Relaxed surfaces of La2Pd4Cu3 (Cmce)

Miller indices refer to the conventional cell with roughly a = 5.5 Å, b = 15.4 Å, c = 7.8 Å. A slab's termination, or an adsorbate's site, needn't be the most stable one. Unless it was free, the lattice is the bulk crystal's, which may come from another functional.

A (010) slab (6 Cu, 4 La and 8 Pd atoms), relaxed in RPBE:
18
Lattice="5.6149 0 0 0 7.8392 0 0 0 23.4182" pbc="T T F"
Cu 0 0.099 7.99
Pd 1.413 5.864 8.891
Pd 4.202 5.864 8.891
La 2.807 0.433 9.648
La 0 3.413 9.651
Pd 2.807 3.78 10.414
Pd 0 0.14 10.565
Cu 1.448 5.882 11.498
Cu 4.167 5.882 11.498
Cu 1.448 1.962 11.92
Cu 4.167 1.962 11.92
Pd 0 4.06 12.853
Pd 2.807 7.699 13.005
La 2.807 4.352 13.77
La 0 7.333 13.768
Pd 1.413 1.945 14.527
Pd 4.202 1.945 14.527
Cu 0 4.018 15.428

A (010) slab with CO added as an adsorbate (1 C, 6 Cu, 4 La, 1 O and 8 Pd atoms), relaxed in RPBE with the first 11 atoms held:
20
Lattice="5.6149 0 0 0 7.8392 0 0 0 23.4182" pbc="T T F"
Cu 0 0.099 6.74
Pd 1.413 5.864 7.641
Pd 4.202 5.864 7.641
La 2.807 0.433 8.398
La 0 3.413 8.401
Pd 2.807 3.78 9.164
Pd 0 0.14 9.315
Cu 1.448 5.882 10.248
Cu 4.167 5.882 10.248
Cu 1.448 1.962 10.67
Cu 4.167 1.962 10.67
Pd 0.001 4.034 11.622
Pd 2.808 7.705 11.684
La 2.808 4.381 12.479
La 0 7.354 12.472
Pd 1.434 1.988 13.399
Pd 4.187 1.99 13.398
Cu 0.003 4.072 14.193
C 2.811 1.787 14.926
O 2.812 1.309 16.002

A (010) slab with CO added as an adsorbate (1 C, 6 Cu, 4 La, 1 O and 8 Pd atoms), relaxed in RPBE with the first 11 atoms held:
20
Lattice="5.6149 0 0 0 7.8392 0 0 0 23.4182" pbc="T T F"
Cu 0 0.099 6.74
Pd 1.413 5.864 7.641
Pd 4.202 5.864 7.641
La 2.807 0.433 8.398
La 0 3.413 8.401
Pd 2.807 3.78 9.164
Pd 0 0.14 9.315
Cu 1.448 5.882 10.248
Cu 4.167 5.882 10.248
Cu 1.448 1.962 10.67
Cu 4.167 1.962 10.67
Pd 2.807 7.687 11.743
Pd 0 4.066 11.754
La 2.806 4.353 12.493
La 5.614 7.359 12.488
Pd 1.426 1.934 13.272
Pd 4.187 1.937 13.271
Cu 0.001 3.853 14.349
C 0.002 4.771 15.926
O 0.011 5.375 16.914
